Relaxed structures from a DFT study of these cases:
- Mg on Ga's site with added H near the interface of amorphous Al2O3 on amorphous InGa3Zn2O8
- Mg on Ga's site near the interface of amorphous Al2O3 on amorphous InGa3Zn2O8

They can include metastable forms and reference structures, such as a clean host or a free molecule. Learned potentials proposed many of the starting structures, and made any amorphous part.

A periodic cell (Al52Ga29In10MgO158Zn20, charge +1), relaxed in r2SCAN:
270
Lattice="11 0 0 0 11 0 0 0 25.3497" pbc="T T T"
Ga 8.361 3.87 0.22
O 7.875 9.361 0.23
O 0.284 9.889 0.285
In 2.504 3.883 0.43
Zn 7.591 0.321 0.713
Zn 3.598 0.662 0.684
O 5.598 7.164 0.711
Ga 9.589 9.066 0.94
Ga 5.533 5.204 0.96
Ga 3.415 7.313 1.018
O 8.941 5.435 1.143
O 5.782 3.171 1.209
O 3.676 5.444 1.17
In 10.973 6.163 1.245
O 1.504 7.705 1.206
O 8.984 2.788 1.6
O 2.982 2.276 1.675
Zn 10.93 2.852 1.7
O 3.294 10.088 1.733
O 0.366 0.97 1.767
Zn 1.443 9.692 1.906
O 8.994 10.533 2.138
O 6.277 0.313 2.159
O 0.783 4.452 2.333
O 9.867 7.762 2.339
Ga 6.035 2.052 2.607
O 6.006 5.485 2.792
Zn 8.299 6.367 2.76
O 3.931 7.801 2.782
O 7.256 7.973 3.069
Ga 10.299 0.349 3.166
Zn 8.691 3.617 3.276
Ga 5.623 7.262 3.314
Ga 2.813 1.986 3.453
Ga 3.851 9.849 3.456
In 7.297 9.987 3.462
O 0.383 9.799 3.607
O 7.281 2.387 3.934
O 4.646 2.485 3.856
Zn 4.778 4.512 3.873
O 0.978 6.7 3.89
Ga 10.72 8.038 3.968
O 2.843 0.322 4.133
Ga 1.282 4.806 4.085
O 10.011 1.832 4.277
O 8.728 5.195 4.285
Zn 2.813 7.13 4.343
O 5.428 9.762 4.39
O 1.764 2.95 4.573
O 3.149 5.204 4.704
O 8.674 10.637 4.928
O 2.981 8.905 5.051
Zn 1.603 10.312 5.145
Ga 8.315 1.477 5.218
O 5.188 7.223 5.155
Ga 5.491 2.389 5.56
O 5.904 4.204 5.584
O 10.059 7.946 5.652
Zn 10.716 2.878 5.847
O 0.535 4.682 5.84
Ga 4.665 8.867 5.985
O 6.677 1.117 6.153
In 7.818 4.937 6.179
Zn 4.797 5.814 6.32
O 8.77 2.843 6.484
In 2.438 3.814 6.549
Zn 10.779 6.299 6.634
O 4.044 2.402 6.725
In 9.126 9.518 6.696
O 0.543 10.252 6.695
O 4.581 10.457 7.008
O 7.088 9.101 7.191
O 0.94 2.419 7.422
O 9.197 5.7 7.476
O 6.341 5.987 7.522
O 1.391 7.016 7.486
Ga 6.368 10.774 7.466
O 3.687 5.073 7.694
Zn 1.486 0.549 7.776
O 4.241 8.054 7.763
Ga 0.87 8.708 7.783
O 8.772 0.197 8.083
Ga 4.441 1.889 8.439
In 8.029 2.213 8.455
O 10.127 8.807 8.476
O 6.13 1.179 8.725
Zn 2.988 6.716 8.711
Ga 3.879 9.786 8.675
In 6.208 7.768 8.775
O 3.141 0.721 8.896
Ga 5.422 4.803 8.878
O 2.042 9.518 8.891
O 7.127 4.031 8.99
Ga 0.344 2.727 9.198
Zn 8.807 5.159 9.291
O 9.619 3.214 9.509
O 4.494 3.276 9.641
O 5.549 9.707 9.584
O 0.217 0.849 9.669
O 1.626 3.92 9.748
O 4.904 6.296 9.816
Ga 9.557 10.912 9.781
O 7.858 7.167 9.931
Ga 9.565 7.861 9.951
O 10.237 6.212 10.298
Zn 1.883 0.035 10.361
Zn 6.285 0.248 10.588
O 8.198 1.004 10.564
O 2.265 6.964 10.65
Ga 3.064 3.283 10.8
O 9.767 9.461 10.984
In 0.916 5.405 11.175
O 3.019 9.834 11.304
O 2.386 1.712 11.5
In 9.12 2.598 11.649
Mg 4.249 6.428 11.658
Zn 7.706 6.345 11.782
O 5.281 1.071 12.036
O 10.974 3.547 11.956
O 3.315 4.617 12.014
Ga 2.223 8.349 11.952
O 8.189 4.507 12.118
O 6.006 7.083 12.319
Zn 3.654 0.193 12.525
O 10.263 1.105 12.828
Ga 1.05 1.565 12.815
Ga 9.838 9.107 12.849
O 8.477 7.858 12.972
O 0.612 8.349 12.981
O 3.409 7.531 13.083
O 0.655 5.656 13.286
Ga 6.143 1.918 13.385
O 1.945 0.075 13.507
Ga 6.694 8.318 13.5
O 7.995 2.168 13.599
O 5.947 3.737 13.621
Al 0.052 4.075 13.667
Zn 4.055 4.219 13.705
Al 7.806 4.113 13.816
O 6.565 10.11 13.759
O 1.261 2.861 14.074
Al 0.736 7.078 14.264
O 9.715 10.047 14.43
Ga 9.438 0.966 14.586
O 9.543 4.061 14.578
O 7.494 5.627 14.773
Al 3.718 7.543 14.842
O 4.195 5.737 15.021
O 5.505 1.411 15.1
O 5.782 7.651 15.078
O 3.378 9.355 15.123
Al 2.01 10.502 15.148
O 2.073 6.825 15.338
O 10.348 7.307 15.298
Al 6.474 10.899 15.302
O 3.281 3.46 15.494
Al 5.874 5.824 15.603
Al 8.79 6.518 15.693
Al 1.47 2.535 15.843
O 8.071 0.414 15.899
O 10.545 1.923 15.896
Al 2.562 5.155 15.889
Al 9.973 9.012 15.921
O 2.313 0.979 16.049
Al 4.792 2.742 16.148
O 0.859 4.298 16.143
O 8.3 8.237 16.09
O 0.693 9.683 16.055
Al 9.876 3.606 16.383
O 5.847 4.154 16.454
O 5.773 9.848 16.51
Al 6.619 8.246 16.712
Al 4.105 9.411 16.741
O 8.155 2.908 16.941
O 9.043 5.222 16.919
O 4.115 7.696 17.018
O 6.726 6.4 17.166
Al 7.368 4.455 17.337
Al 8.052 1.249 17.467
O 2.707 5.331 17.636
O 4.384 1.981 17.652
O 2.958 10.23 17.684
O 1.615 2.544 17.816
Al 1.198 9.645 17.784
Al 2.761 1.058 17.924
Al 2.953 7.009 18.145
O 10.266 9.126 18.131
O 10.373 3.485 18.225
Al 1.248 4.358 18.221
O 6.621 0.653 18.325
O 1.484 7.98 18.252
O 6.925 8.572 18.447
O 9.432 0.832 18.5
O 0.961 0.215 18.616
Al -0.001 1.824 18.566
O 0.197 5.757 18.602
Al 7.323 6.865 18.909
Al 10.824 7.465 18.941
Al 9.536 5.066 18.959
O 7.584 4.806 19.069
O 9.072 6.886 19.105
Al 5.221 1.597 19.197
Al 6.47 10.104 19.355
Al 9.537 10.261 19.355
O 3.492 0.975 19.673
O 4.835 9.371 19.693
O 3.555 6.835 19.781
O 1.942 4.264 20.03
O 6.045 2.941 20.128
O 6.053 6.473 20.095
O 8.033 10.069 20.24
O 0.533 1.899 20.287
Al 1.062 0.154 20.495
Al 6.235 4.726 20.51
O 5.801 0.489 20.617
O 2.209 9.76 20.611
O 9.848 4.708 20.686
O 0.264 7.501 20.681
Al 4.976 7.834 20.651
Al 3.883 10.523 20.68
Al 3.016 5.492 20.764
O 10.519 10.31 20.793
Al 1.397 3.054 21.223
O 4.439 4.623 21.382
Al 6.643 1.843 21.476
Al 0.114 5.804 21.546
Al 1.827 8.178 21.547
O 6.326 8.574 21.667
O 1.877 6.273 21.875
O 3.677 8.187 21.915
Al 7.697 9.577 21.912
O 8.326 2.343 21.97
O 7.26 4.885 22.029
Al 8.932 4.193 22.144
O 2.764 2.454 22.247
O 1.093 0.39 22.295
O 0.521 4.012 22.391
O 4.007 10.938 22.492
Al 10.709 10.176 22.614
Al 4.202 3.408 22.66
O 9.181 9.053 22.736
O 5.697 2.474 22.843
O 9.864 6.039 22.78
O 7.188 0.096 22.865
O 0.9 8.817 23.047
Al 2.566 0.831 23.052
O 5.079 6.387 23.438
Al 8.522 1.357 23.463
Al 6.659 5.76 23.455
Al 4.288 7.915 23.515
Al 5.461 10.808 23.54
Al 9.32 7.472 23.566
O 10.021 0.474 23.89
O 9.323 3.754 23.929
Al 0.089 3.967 24.067
O 7.65 7.106 24.056
O 5.463 9.143 24.162
O 4.095 3.502 24.424
O 2.157 0.556 24.708
O 2.954 8.004 24.656
Al 5.75 2.602 24.766
O 6.687 4.564 24.826
Al 1.126 8.38 24.796
O 5.162 0.875 24.904
O 7.58 1.92 24.867
O 0.97 5.167 24.996
O 10.339 7.694 25.005
O 0.557 2.597 25.087
Al 6.658 8.193 25.088
Al 0.447 0.748 25.241

A periodic cell (Al52Ga29In10MgO158Zn20, net moment 1 μB), relaxed in r2SCAN:
270
Lattice="11 0 0 0 11 0 0 0 25.3497" pbc="T T T"
Ga 8.364 3.878 0.224
O 7.873 9.359 0.23
O 0.284 9.89 0.281
In 2.508 3.889 0.432
Zn 7.584 0.317 0.71
Zn 3.602 0.667 0.68
O 5.625 7.18 0.766
Ga 9.588 9.067 0.938
Ga 5.54 5.215 0.957
Ga 3.414 7.321 1.013
O 5.78 3.168 1.207
O 8.944 5.438 1.155
O 3.683 5.454 1.159
In 10.973 6.166 1.248
O 1.501 7.709 1.202
O 8.983 2.791 1.601
O 2.983 2.28 1.676
Zn 10.93 2.852 1.698
O 3.293 10.094 1.729
O 0.364 0.969 1.761
Zn 1.444 9.696 1.901
O 8.992 10.532 2.138
O 6.279 0.315 2.162
O 0.786 4.45 2.329
O 9.869 7.767 2.338
Ga 6.037 2.055 2.607
O 6.01 5.476 2.794
Zn 8.303 6.371 2.773
O 3.92 7.808 2.777
O 7.265 7.972 3.112
Ga 10.298 0.35 3.161
Zn 8.693 3.625 3.276
Ga 5.62 7.262 3.282
Ga 2.817 1.989 3.455
Ga 3.847 9.846 3.453
In 7.294 9.99 3.47
O 0.384 9.803 3.602
O 7.285 2.391 3.932
O 4.65 2.489 3.859
Zn 4.785 4.521 3.887
O 0.981 6.703 3.886
Ga 10.725 8.041 3.967
O 2.843 0.323 4.127
Ga 1.283 4.803 4.081
O 10.016 1.833 4.27
O 8.735 5.195 4.295
Zn 2.825 7.123 4.352
O 5.422 9.774 4.391
O 1.756 2.937 4.575
O 3.135 5.187 4.682
O 8.679 10.643 4.929
O 2.97 8.908 5.049
O 5.151 7.219 5.126
Zn 1.6 10.32 5.143
Ga 8.323 1.484 5.215
Ga 5.498 2.395 5.561
O 5.917 4.206 5.592
O 10.059 7.955 5.648
Zn 10.732 2.875 5.842
O 0.541 4.682 5.834
Ga 4.655 8.861 5.976
O 6.683 1.121 6.148
In 7.833 4.94 6.197
Zn 4.828 5.827 6.335
O 8.785 2.839 6.483
In 2.45 3.825 6.542
Zn 10.791 6.304 6.625
O 4.051 2.401 6.725
In 9.141 9.529 6.7
O 0.546 10.258 6.697
O 4.58 10.457 7.001
O 7.105 9.115 7.2
O 0.954 2.421 7.424
Ga 6.363 10.777 7.45
O 9.223 5.692 7.486
O 6.372 6.006 7.526
O 1.397 7.021 7.485
O 3.701 5.069 7.693
Zn 1.5 0.551 7.778
O 4.253 8.054 7.758
Ga 0.88 8.708 7.783
O 8.806 0.209 8.086
Ga 4.453 1.898 8.442
In 8.042 2.21 8.457
O 10.14 8.811 8.481
O 6.139 1.171 8.72
Zn 2.996 6.708 8.703
Ga 3.889 9.784 8.67
In 6.216 7.771 8.783
O 3.155 0.728 8.899
Ga 5.448 4.809 8.881
O 2.051 9.532 8.884
O 7.14 4.018 8.982
Ga 0.358 2.731 9.198
Zn 8.815 5.159 9.298
O 9.634 3.213 9.514
O 4.511 3.278 9.648
O 5.547 9.704 9.593
O 0.233 0.855 9.679
O 1.64 3.924 9.749
O 4.93 6.294 9.824
Ga 9.573 10.917 9.789
O 7.873 7.176 9.932
Ga 9.58 7.863 9.956
O 10.248 6.215 10.313
Zn 1.898 0.041 10.363
Zn 6.293 0.248 10.585
O 8.208 1.004 10.568
O 2.273 6.97 10.65
Ga 3.079 3.289 10.8
O 9.783 9.465 10.99
In 0.932 5.408 11.179
O 3.022 9.836 11.31
O 2.404 1.718 11.507
In 9.131 2.607 11.649
Mg 4.268 6.438 11.661
Zn 7.718 6.343 11.776
O 5.293 1.067 12.04
O 10.995 3.544 11.96
O 3.322 4.625 12.017
Ga 2.229 8.348 11.955
O 8.203 4.501 12.122
O 6.022 7.076 12.331
Zn 3.661 0.195 12.528
O 10.271 1.111 12.83
Ga 1.058 1.575 12.814
Ga 9.846 9.111 12.857
O 8.492 7.861 12.98
O 0.619 8.355 12.989
O 3.411 7.535 13.087
O 0.66 5.66 13.292
Ga 6.152 1.917 13.39
O 1.953 0.084 13.513
Ga 6.706 8.312 13.504
O 8.002 2.166 13.606
O 5.952 3.733 13.63
Al 0.06 4.078 13.669
Zn 4.064 4.226 13.706
Al 7.811 4.116 13.813
O 6.572 10.106 13.766
O 1.269 2.865 14.079
Al 0.743 7.083 14.27
O 9.721 10.054 14.437
Ga 9.443 0.971 14.588
O 9.55 4.061 14.58
O 7.5 5.628 14.775
Al 3.724 7.547 14.841
O 4.202 5.741 15.025
O 5.509 1.409 15.104
O 5.788 7.653 15.086
O 3.386 9.359 15.131
Al 2.02 10.508 15.153
O 2.08 6.829 15.344
O 10.355 7.311 15.305
Al 6.479 10.897 15.307
O 3.288 3.465 15.498
Al 5.881 5.828 15.606
Al 8.795 6.522 15.694
Al 1.476 2.542 15.846
O 8.075 0.416 15.904
O 10.55 1.927 15.9
Al 2.569 5.16 15.893
Al 9.979 9.017 15.929
O 2.318 0.988 16.051
O 0.866 4.303 16.144
O 8.304 8.24 16.093
O 0.7 9.688 16.055
Al 4.799 2.745 16.15
Al 9.881 3.61 16.386
O 5.851 4.158 16.46
O 5.777 9.85 16.516
Al 6.625 8.248 16.719
Al 4.11 9.411 16.753
O 8.158 2.911 16.943
O 9.047 5.224 16.917
O 4.12 7.697 17.027
O 6.733 6.401 17.169
Al 7.374 4.46 17.341
Al 8.053 1.252 17.472
O 2.713 5.334 17.64
O 4.389 1.984 17.654
O 2.957 10.235 17.681
O 1.62 2.551 17.819
Al 1.202 9.649 17.785
Al 2.764 1.061 17.925
O 10.268 9.132 18.126
O 10.377 3.488 18.226
Al 1.252 4.366 18.227
Al 2.956 7.013 18.153
O 1.486 7.984 18.25
O 6.624 0.655 18.328
O 9.437 0.839 18.499
O 6.932 8.574 18.451
O 0.963 0.221 18.615
Al 0.003 1.829 18.566
O 0.199 5.762 18.597
Al 7.329 6.868 18.916
Al 10.828 7.466 18.944
Al 9.543 5.073 18.964
O 7.592 4.807 19.072
O 9.076 6.89 19.108
Al 5.224 1.596 19.201
Al 6.471 10.101 19.366
Al 9.54 10.267 19.354
O 3.494 0.976 19.674
O 4.83 9.379 19.677
O 3.55 6.843 19.789
O 1.945 4.27 20.035
O 6.049 2.944 20.128
O 6.049 6.472 20.088
O 8.04 10.083 20.238
O 0.537 1.904 20.287
Al 1.065 0.159 20.495
Al 6.232 4.73 20.513
O 5.804 0.494 20.622
O 2.207 9.764 20.607
O 9.857 4.706 20.689
O 0.275 7.506 20.681
Al 4.991 7.851 20.654
Al 3.883 10.516 20.677
Al 3.018 5.499 20.774
O 10.523 10.316 20.79
Al 1.4 3.061 21.224
O 4.442 4.624 21.382
Al 6.645 1.849 21.477
Al 0.121 5.812 21.545
Al 1.835 8.176 21.545
O 6.331 8.573 21.664
O 1.88 6.27 21.893
O 3.681 8.199 21.913
Al 7.693 9.569 21.904
O 8.327 2.346 21.976
O 7.26 4.891 22.032
Al 8.936 4.207 22.148
O 2.768 2.457 22.246
O 1.094 0.394 22.295
O 0.525 4.011 22.397
O 4.009 10.942 22.491
Al 10.711 10.174 22.609
Al 4.204 3.414 22.662
O 9.182 9.053 22.731
O 5.701 2.483 22.844
O 9.864 6.044 22.776
O 7.189 0.09 22.868
Al 2.57 0.834 23.05
O 0.903 8.821 23.045
Al 8.517 1.347 23.461
Al 6.649 5.764 23.457
O 5.071 6.378 23.477
Al 4.291 7.905 23.509
Al 5.462 10.794 23.54
Al 9.316 7.473 23.565
O 10.021 0.473 23.887
O 9.324 3.77 23.935
Al 0.09 3.971 24.07
O 7.65 7.104 24.063
O 5.451 9.139 24.181
O 4.093 3.494 24.426
O 2.158 0.56 24.706
O 2.953 8.006 24.653
Al 5.753 2.6 24.766
O 6.692 4.565 24.83
Al 1.126 8.381 24.792
O 5.168 0.872 24.9
O 7.583 1.917 24.867
O 0.972 5.168 25
O 10.338 7.695 25.002
O 0.555 2.597 25.086
Al 6.652 8.189 25.093
Al 0.447 0.749 25.236

A periodic cell (Al52Ga29In10MgO158Zn20, charge -1), relaxed in r2SCAN:
270
Lattice="11 0 0 0 11 0 0 0 25.3497" pbc="T T T"
Ga 8.354 3.888 0.228
O 7.865 9.356 0.223
O 0.274 9.887 0.276
In 2.497 3.885 0.434
Zn 7.576 0.313 0.706
Zn 3.596 0.661 0.674
O 5.616 7.179 0.754
Ga 9.579 9.063 0.934
Ga 5.53 5.216 0.953
Ga 3.408 7.323 1.003
O 3.673 5.455 1.143
O 5.775 3.166 1.202
O 8.937 5.446 1.155
O 1.493 7.708 1.191
In 10.969 6.166 1.251
O 8.965 2.799 1.606
O 2.981 2.272 1.669
Zn 10.91 2.842 1.701
O 3.284 10.085 1.714
O 0.348 0.962 1.758
Zn 1.433 9.695 1.897
O 8.981 10.531 2.132
O 6.27 0.311 2.156
O 0.783 4.437 2.313
O 9.861 7.769 2.335
Ga 6.032 2.053 2.603
O 6.004 5.477 2.786
Zn 8.294 6.369 2.779
O 3.911 7.806 2.765
O 7.255 7.971 3.106
Ga 10.285 0.344 3.166
Zn 8.681 3.626 3.289
Ga 5.609 7.262 3.286
Ga 3.837 9.829 3.44
Ga 2.821 1.982 3.45
In 7.285 9.989 3.471
O 0.377 9.8 3.597
O 7.281 2.379 3.926
O 4.65 2.487 3.855
Zn 4.794 4.526 3.903
O 0.972 6.695 3.856
Ga 10.721 8.035 3.967
O 2.842 0.31 4.111
Ga 1.281 4.787 4.064
O 10.009 1.837 4.264
O 8.719 5.198 4.301
Zn 2.821 7.105 4.351
O 5.412 9.758 4.38
O 1.749 2.915 4.565
O 3.117 5.169 4.638
O 8.687 10.638 4.918
O 2.953 8.898 5.036
O 5.118 7.203 5.112
Zn 1.597 10.32 5.138
Ga 8.319 1.477 5.214
Ga 5.502 2.392 5.557
O 5.928 4.2 5.592
O 10.054 7.952 5.645
O 0.543 4.676 5.81
Zn 10.711 2.889 5.853
Ga 4.636 8.845 5.968
O 6.674 1.097 6.125
In 7.836 4.963 6.228
Zn 4.842 5.822 6.362
O 8.774 2.821 6.485
In 2.448 3.82 6.521
Zn 10.801 6.295 6.633
O 4.05 2.388 6.712
In 9.142 9.527 6.703
O 0.544 10.256 6.692
O 4.565 10.449 6.984
O 7.105 9.114 7.191
O 0.95 2.419 7.421
Ga 6.346 10.767 7.437
O 9.264 5.642 7.494
O 6.379 5.997 7.547
O 1.408 7.024 7.471
O 3.678 5.049 7.684
O 4.248 8.051 7.748
Zn 1.497 0.549 7.776
Ga 0.882 8.702 7.779
O 8.817 0.206 8.088
Ga 4.45 1.903 8.435
In 8.044 2.205 8.465
O 10.145 8.807 8.482
O 6.135 1.165 8.703
Zn 2.999 6.682 8.7
Ga 3.884 9.777 8.656
In 6.209 7.758 8.779
O 3.155 0.729 8.893
Ga 5.472 4.809 8.889
O 2.047 9.538 8.877
O 7.146 3.993 9.031
Ga 0.361 2.729 9.195
Zn 8.81 5.155 9.293
O 9.64 3.198 9.523
O 4.513 3.275 9.647
O 5.541 9.703 9.579
O 0.237 0.851 9.682
O 1.637 3.922 9.756
O 4.908 6.286 9.818
Ga 9.576 10.914 9.793
O 7.871 7.189 9.924
Ga 9.578 7.858 9.955
O 10.237 6.212 10.33
Zn 1.903 0.042 10.36
Zn 6.29 0.244 10.573
O 8.204 0.994 10.571
O 2.254 6.971 10.648
Ga 3.081 3.294 10.797
O 9.786 9.462 10.993
In 0.927 5.407 11.183
O 3.015 9.832 11.312
O 2.409 1.72 11.508
In 9.127 2.611 11.646
Mg 4.284 6.444 11.667
Zn 7.709 6.337 11.762
O 5.296 1.058 12.039
O 0 3.538 11.968
O 3.321 4.627 12.018
Ga 2.219 8.342 11.953
O 8.206 4.493 12.128
O 6.023 7.057 12.34
Zn 3.659 0.193 12.525
O 10.269 1.109 12.829
Ga 1.055 1.579 12.807
Ga 9.839 9.105 12.862
O 8.495 7.854 12.992
O 0.615 8.357 12.998
O 3.398 7.534 13.087
O 0.656 5.659 13.3
Ga 6.151 1.908 13.39
O 1.952 0.089 13.513
Ga 6.695 8.291 13.495
O 8 2.158 13.612
O 5.949 3.723 13.637
Al 0.058 4.076 13.676
Zn 4.066 4.229 13.704
Al 7.807 4.114 13.813
O 6.564 10.09 13.769
O 1.267 2.86 14.082
Al 0.741 7.084 14.276
O 9.718 10.054 14.443
Ga 9.439 0.968 14.587
O 9.546 4.057 14.583
O 7.495 5.623 14.782
Al 3.721 7.546 14.836
O 4.196 5.739 15.026
O 5.503 1.401 15.104
O 5.779 7.651 15.098
O 3.382 9.356 15.136
Al 2.017 10.508 15.151
O 2.078 6.829 15.35
O 10.353 7.311 15.313
Al 6.473 10.886 15.305
O 3.286 3.463 15.499
Al 5.875 5.828 15.607
Al 8.79 6.522 15.694
Al 1.475 2.542 15.847
O 8.067 0.412 15.905
O 10.545 1.925 15.903
Al 2.565 5.159 15.895
Al 9.975 9.017 15.937
O 2.314 0.987 16.052
Al 4.795 2.741 16.149
O 0.863 4.301 16.138
O 8.298 8.238 16.098
O 0.698 9.689 16.054
Al 9.874 3.607 16.386
O 5.844 4.156 16.462
O 5.77 9.849 16.521
Al 6.616 8.245 16.719
Al 4.104 9.406 16.759
O 8.15 2.909 16.943
O 9.04 5.221 16.916
O 4.116 7.694 17.042
O 6.727 6.397 17.172
Al 7.367 4.461 17.341
Al 8.045 1.25 17.47
O 2.71 5.33 17.642
O 4.385 1.982 17.655
O 2.952 10.237 17.682
O 1.617 2.553 17.819
Al 1.198 9.649 17.784
Al 2.759 1.061 17.925
O 10.263 9.136 18.12
O 10.371 3.487 18.222
Al 1.243 4.372 18.23
Al 2.947 7.009 18.159
O 1.482 7.986 18.247
O 6.617 0.653 18.329
O 9.43 0.839 18.496
O 6.921 8.572 18.452
O 0.956 0.222 18.611
Al 10.997 1.83 18.56
O 0.191 5.766 18.575
Al 7.324 6.868 18.916
Al 9.542 5.083 18.952
Al 10.827 7.463 18.955
O 7.585 4.806 19.072
O 9.067 6.893 19.1
Al 5.22 1.593 19.203
Al 6.463 10.099 19.367
Al 9.534 10.266 19.35
O 3.49 0.973 19.675
O 4.819 9.381 19.672
O 3.536 6.84 19.798
O 1.934 4.274 20.041
O 6.045 2.944 20.125
O 6.041 6.471 20.086
O 8.035 10.082 20.233
O 0.532 1.905 20.28
Al 1.054 0.161 20.492
Al 6.23 4.73 20.511
O 5.805 0.496 20.623
O 2.191 9.763 20.602
O 9.86 4.72 20.676
O 0.27 7.514 20.679
Al 4.984 7.852 20.652
Al 3.864 10.506 20.676
Al 3.005 5.502 20.795
O 10.509 10.332 20.789
Al 1.382 3.065 21.225
O 4.439 4.621 21.38
Al 6.645 1.853 21.475
Al 0.123 5.842 21.529
Al 1.816 8.157 21.534
O 6.323 8.577 21.657
O 1.88 6.254 21.928
O 3.671 8.21 21.905
Al 7.686 9.568 21.897
O 8.326 2.35 21.976
O 7.262 4.891 22.028
Al 8.954 4.229 22.147
O 2.756 2.463 22.245
O 1.087 0.397 22.292
O 0.485 3.988 22.398
O 4 10.946 22.485
Al 10.704 10.172 22.602
Al 4.197 3.414 22.659
O 9.174 9.053 22.727
O 5.696 2.484 22.841
O 9.856 6.041 22.767
O 7.185 0.09 22.866
Al 2.561 0.838 23.046
O 0.894 8.822 23.042
Al 6.642 5.763 23.45
Al 8.512 1.349 23.458
O 5.066 6.38 23.464
Al 4.282 7.906 23.498
Al 5.456 10.793 23.53
Al 9.31 7.471 23.557
O 10.014 0.472 23.885
O 9.312 3.777 23.944
Al 0.079 3.966 24.073
O 7.644 7.102 24.055
O 5.441 9.14 24.175
O 4.085 3.489 24.424
O 2.947 8.008 24.645
O 2.148 0.561 24.702
Al 5.746 2.598 24.762
O 6.682 4.567 24.827
Al 1.118 8.379 24.784
O 5.16 0.869 24.892
O 7.576 1.913 24.865
O 0.961 5.165 24.999
O 10.329 7.692 24.996
O 0.542 2.593 25.089
Al 6.643 8.188 25.083
Al 0.437 0.745 25.234
